Relaxed point defects in Zn3BeO4 (Pmn21)

Each is one defect in a periodic cell, named by the atoms that it adds and removes. Nearby atoms may have rearranged, and its site needn't be the most stable one. Unless it was free, the lattice is the bulk crystal's, which may come from another functional.

Be in place of one O atom (Be9O31Zn24, charge +3, atomic moments summing to 0.6 μB), loosely relaxed in r2SCAN+rVV10:
64
Lattice="6.144 5.3351 -4.9993 6.144 -5.3351 -4.9993 -6.144 5.3351 -4.9993" pbc="T T T"
O 6.182 4.344 -13.361
Zn 4.614 3.573 -12.543
Zn 7.773 3.604 -12.538
O 3.301 6.398 -10.805
O 9.15 0.877 -10.743
O 1.338 3.625 -10.659
O 7.506 3.642 -10.572
O 4.777 3.699 -10.566
O 1.372 8.973 -10.591
Zn 2.976 4.442 -10.166
Be 6.186 4.34 -10.068
Zn 7.599 1.738 -9.977
Zn 1.596 1.79 -10.014
Zn 4.603 1.787 -10.047
Be 0.049 4.439 -10.022
Zn 1.605 7.114 -9.999
Be 0.034 9.727 -9.988
Zn 4.649 6.036 -9.242
O 6.111 -0.942 -8.469
O 0.177 4.43 -8.374
O 6.116 4.576 -8.445
O 3.123 -0.597 -8.124
O 4.512 1.729 -8.086
O 1.798 1.783 -8.062
O 3.19 4.787 -8.145
O -1.663 7.037 -8.08
O 9.242 -0.592 -8.048
O 7.873 1.73 -8.019
O 1.786 7.06 -8.023
O -1.629 1.798 -7.884
Zn 0.153 0.803 -7.729
Zn -1.512 3.832 -7.744
Zn 7.686 -1.71 -7.622
Be 3.146 0.955 -7.552
Zn 0.06 6.227 -7.57
Zn 4.603 -1.699 -7.465
Zn 6.173 0.822 -7.519
Be 9.221 0.952 -7.54
Zn 1.7 3.636 -7.486
Zn 4.661 3.582 -7.506
Zn 7.673 3.627 -7.547
Be 3.064 6.304 -7.351
Be -1.467 1.947 -6.192
O 3.081 0.984 -5.914
O -3.06 6.282 -5.924
O -0.155 0.939 -5.685
O -1.362 3.499 -5.708
O 6.236 0.651 -5.568
O 4.82 3.629 -5.564
O -0.042 5.927 -5.606
O 4.772 -1.654 -5.471
O 6.17 -4.674 -5.402
Zn 3.043 -0.771 -5.072
Zn 1.537 1.827 -5.109
Zn -3.084 4.493 -5.092
Zn 4.598 -3.557 -5.029
Zn 4.674 1.727 -5.043
Zn 3.135 4.439 -5.006
Be -0.366 4.519 -4.986
O 1.739 1.762 -3.155
O 3.015 -0.577 -3.115
O -1.626 1.72 -2.683
Be 3.101 0.969 -2.57
Zn 0.213 0.907 -2.305

Be in place of one O atom (Be9O31Zn24, charge -1, atomic moments summing to 0.6 μB), loosely relaxed in r2SCAN+rVV10:
64
Lattice="6.144 5.3351 -4.9993 6.144 -5.3351 -4.9993 -6.144 5.3351 -4.9993" pbc="T T T"
O 6.176 4.455 -13.374
Zn 4.603 3.636 -12.576
Zn 7.675 3.584 -12.497
O 3.037 0.993 -10.892
O 3.122 6.212 -10.884
O 1.33 3.639 -10.638
O 4.784 3.662 -10.602
O 6.192 0.906 -10.491
O 7.611 3.497 -10.535
O 1.383 8.931 -10.529
Zn 3.032 4.442 -10.053
Zn 1.465 1.782 -10.032
Zn 4.525 1.866 -10.02
Be 6.239 4.25 -10.009
Zn 1.604 7.049 -9.985
Zn 7.862 1.7 -9.917
O 6.154 4.27 -8.371
O 0.065 4.408 -8.372
O 6.096 -0.812 -8.316
O -1.769 1.629 -8.184
O 9.184 -0.665 -8.136
O 1.776 1.678 -8.122
O 4.454 1.688 -8.061
O 3.036 4.637 -8.114
O 3.1 -0.673 -8.048
O 7.859 1.682 -7.968
O -1.672 7.039 -8.014
O 1.729 7.024 -8.029
Zn -1.562 3.523 -7.755
Zn 7.673 -1.776 -7.605
Zn 4.597 -1.84 -7.522
Zn 0.009 0.936 -7.45
Be 3.093 0.906 -7.519
Be 9.22 0.869 -7.528
Zn 4.564 3.585 -7.487
Zn 7.727 3.576 -7.49
Zn 0.026 6.152 -7.495
Be 3.061 6.176 -7.52
Zn 6.142 0.924 -7.393
Zn 1.556 3.518 -7.309
O 3.089 0.953 -5.891
Be -0.315 3.13 -5.857
O 3.086 6.11 -5.898
O 0.241 0.357 -5.57
O -1.343 4.168 -5.615
O 4.771 -1.729 -5.537
O 6.155 0.654 -5.481
O 4.812 3.618 -5.539
Zn 4.638 -3.694 -5.121
Zn 3.048 -0.785 -5.061
Zn 1.505 1.949 -5.133
Zn 2.884 4.275 -5.135
Be 6.16 -0.926 -5.024
Zn -1.349 1.435 -5.023
Zn 4.602 1.759 -4.974
Be 6.15 4.406 -5.006
Zn -3.182 4.588 -5.002
Be -0.335 4.982 -4.745
O 3.078 -0.631 -3.076
O 1.734 1.682 -3.121
O -1.701 1.607 -3.046
Zn 0.068 0.765 -2.625
Be 3.092 0.936 -2.526
O 0.044 0.586 -0.647

One Zn vacancy (Be20O80Zn59, charge -2), relaxed in r2SCAN+rVV10:
159
Lattice="-12.2879 0 0 -6.144 -5.3351 9.9985 -6.144 10.6702 4.9993" pbc="T T T"
O -9.213 -0.63 1.931
O -3.067 -0.637 1.933
O -10.572 1.722 1.944
O -7.857 1.721 1.943
O -13.985 1.696 1.959
O -4.443 1.695 1.958
Zn -12.258 0.846 2.492
Zn -6.171 0.845 2.491
Be -9.214 0.938 2.483
Be -3.07 0.918 2.493
Zn -13.826 3.594 2.495
Zn -4.61 3.593 2.493
Zn -10.693 3.639 2.576
Zn -7.745 3.638 2.577
O -9.213 6.408 4.023
O -15.361 0.929 4.125
O -9.215 0.918 4.117
O -15.359 6.32 4.115
O -13.642 -1.698 4.442
O -4.789 -1.696 4.437
O -11.104 3.56 4.414
O -7.33 3.559 4.414
O -12.326 5.965 4.428
O -6.107 5.965 4.433
O -17.054 8.981 4.426
O -13.668 8.984 4.426
O -10.912 -1.713 4.455
O -7.52 -1.711 4.453
O -12.281 0.623 4.452
O -6.153 0.623 4.451
O -13.738 3.649 4.453
O -4.699 3.647 4.452
O -10.943 8.921 4.482
O -7.489 8.924 4.483
Zn -15.361 -0.841 4.945
Be -12.28 -0.923 4.986
Be -6.151 -0.922 4.984
Zn -9.215 -0.821 4.985
Zn -13.801 1.764 4.956
Zn -10.736 1.8 4.965
Zn -7.696 1.8 4.969
Zn -4.635 1.762 4.956
Be -12.319 4.383 4.965
Be -6.116 4.382 4.968
Zn -15.365 4.569 4.995
Zn -10.711 6.924 5.005
Zn -7.718 6.931 5.009
Zn -16.92 7.103 4.983
Zn -13.798 7.107 4.982
Be -12.288 9.731 4.99
Be -6.142 9.732 4.991
Zn -9.218 9.762 4.961
Zn -15.363 9.854 4.965
O -12.28 -0.963 6.622
O -6.152 -0.963 6.62
O -12.33 4.397 6.617
O -6.103 4.397 6.62
O -18.413 9.744 6.629
O -12.299 9.743 6.628
O -15.359 -0.65 6.914
O -9.215 -0.659 6.948
O -16.727 1.687 6.932
O -13.992 1.688 6.932
O -10.579 1.675 6.941
O -7.851 1.674 6.945
O -10.58 -3.657 6.962
O -7.852 -3.656 6.96
O -13.981 -3.645 6.954
O -4.451 -3.644 6.952
O -15.361 4.711 6.96
O -16.723 7.043 6.955
O -13.992 7.042 6.954
O -10.592 7.037 6.969
O -7.835 7.037 6.974
O -9.214 4.723 7.142
Zn -12.281 0.822 7.442
Zn -6.149 0.821 7.443
Zn -10.71 3.601 7.352
Zn -7.719 3.599 7.36
Zn -16.881 -1.755 7.47
Zn -13.838 -1.756 7.471
Zn -10.738 -1.768 7.499
Zn -7.693 -1.768 7.499
Be -15.359 0.91 7.463
Be -9.216 0.913 7.487
Zn -16.874 3.573 7.481
Zn -13.847 3.575 7.48
Zn -18.428 6.149 7.475
Zn -12.284 6.148 7.469
Be -9.214 6.24 7.529
Be -15.358 6.263 7.499
Zn -16.873 8.927 7.491
Zn -13.839 8.928 7.49
Zn -10.741 8.923 7.46
Zn -7.679 8.924 7.467
O -15.359 -4.39 9.106
O -9.215 -4.436 9.139
O -15.36 0.925 9.092
O -9.218 0.922 9.123
O -15.36 6.271 9.137
O -9.219 6.354 9.178
O -12.289 -4.71 9.437
O -6.14 -4.709 9.437
O -17.065 -1.707 9.426
O -13.655 -1.709 9.426
O -18.439 0.614 9.41
O -12.282 0.613 9.409
O -19.779 3.623 9.416
O -17.049 3.63 9.442
O -13.671 3.628 9.44
O -10.946 3.623 9.41
O -18.419 5.963 9.446
O -12.304 5.963 9.441
O -10.915 -1.724 9.457
O -7.515 -1.724 9.457
Zn -9.222 4.508 9.848
Zn -16.916 1.735 9.945
Zn -13.803 1.734 9.947
Zn -16.907 -3.58 9.994
Zn -13.808 -3.584 9.993
Zn -10.762 -3.615 9.997
Zn -7.668 -3.615 9.996
Be -18.427 -0.935 9.988
Be -12.292 -0.936 9.988
Zn -15.359 -0.838 9.961
Zn -9.215 -0.834 9.984
Zn -19.948 1.754 9.953
Zn -10.777 1.758 9.952
Be -18.431 4.392 9.976
Be -12.291 4.393 9.974
Zn -15.357 4.5 9.997
Zn -19.931 7.091 9.988
Zn -16.908 7.076 9.997
Zn -13.813 7.079 9.993
Zn -10.797 7.095 9.986
O -18.42 -0.957 11.611
O -12.302 -0.958 11.611
O -18.416 4.37 11.62
O -12.305 4.372 11.617
O -15.361 -0.623 11.889
O -9.217 -0.638 11.94
O -20.133 1.689 11.925
O -16.747 1.69 11.884
O -13.967 1.688 11.886
O -10.587 1.69 11.924
O -21.506 4.696 11.88
O -15.359 4.665 11.962
Zn -19.997 3.577 12.446
Zn -10.729 3.578 12.446
Zn -18.422 0.81 12.463
Zn -12.292 0.805 12.469
Be -21.504 0.925 12.477
Be -15.357 0.939 12.476
Zn -16.885 3.533 12.523
Zn -13.833 3.533 12.523
Zn -18.431 6.129 12.47
Zn -12.289 6.13 12.47
Be -21.504 6.243 12.465
Be -15.359 6.223 12.504
